Relaxed structures: Sr2CaBN3

In Sr2CaBN3, every B atom was replaced by Al, Ga or In. Each began in the structure of Sr2CaBN3, and the atoms and the lattice relaxed within its symmetry.

Sr2CaAlN3 (P4/mmm), relaxed in PBEsol (VASP):
{"group": "P4/mmm", "cell": {"a": 3.694, "c": 9.209}, "sites": [["Al", "1d", 0.5, 0.5, 0.5], ["Ca", "1c", 0.5, 0.5, 0], ["N", "1a", 0, 0, 0], ["N", "2h", 0.5, 0.5, 0.3091], ["Sr", "2g", 0, 0, 0.2621]]}

Sr2CaAlN3 (P4/mmm), relaxed in BEEF-vdW (VASP):
{"group": "P4/mmm", "cell": {"a": 3.764, "c": 9.374}, "sites": [["Al", "1d", 0.5, 0.5, 0.5], ["Ca", "1c", 0.5, 0.5, 0], ["N", "1a", 0, 0, 0], ["N", "2h", 0.5, 0.5, 0.312], ["Sr", "2g", 0, 0, 0.2621]]}

Sr2CaGaN3 (P4/mmm), relaxed in PBEsol (VASP):
{"group": "P4/mmm", "cell": {"a": 3.727, "c": 9.052}, "sites": [["Ca", "1c", 0.5, 0.5, 0], ["Ga", "1d", 0.5, 0.5, 0.5], ["N", "1a", 0, 0, 0], ["N", "2h", 0.5, 0.5, 0.3046], ["Sr", "2g", 0, 0, 0.2631]]}

Sr2CaGaN3 (P4/mmm), relaxed in BEEF-vdW (VASP):
{"group": "P4/mmm", "cell": {"a": 3.8, "c": 9.271}, "sites": [["Ca", "1c", 0.5, 0.5, 0], ["Ga", "1d", 0.5, 0.5, 0.5], ["N", "1a", 0, 0, 0], ["N", "2h", 0.5, 0.5, 0.3067], ["Sr", "2g", 0, 0, 0.2614]]}

Sr2CaInN3 (P4/mmm), relaxed in PBEsol (VASP):
{"group": "P4/mmm", "cell": {"a": 3.707, "c": 9.553}, "sites": [["Ca", "1c", 0.5, 0.5, 0], ["In", "1d", 0.5, 0.5, 0.5], ["N", "1a", 0, 0, 0], ["N", "2h", 0.5, 0.5, 0.2911], ["Sr", "2g", 0, 0, 0.2536]]}

Sr2CaInN3 (P4/mmm), relaxed in BEEF-vdW (VASP):
{"group": "P4/mmm", "cell": {"a": 3.778, "c": 9.781}, "sites": [["Ca", "1c", 0.5, 0.5, 0], ["In", "1d", 0.5, 0.5, 0.5], ["N", "1a", 0, 0, 0], ["N", "2h", 0.5, 0.5, 0.2924], ["Sr", "2g", 0, 0, 0.2526]]}
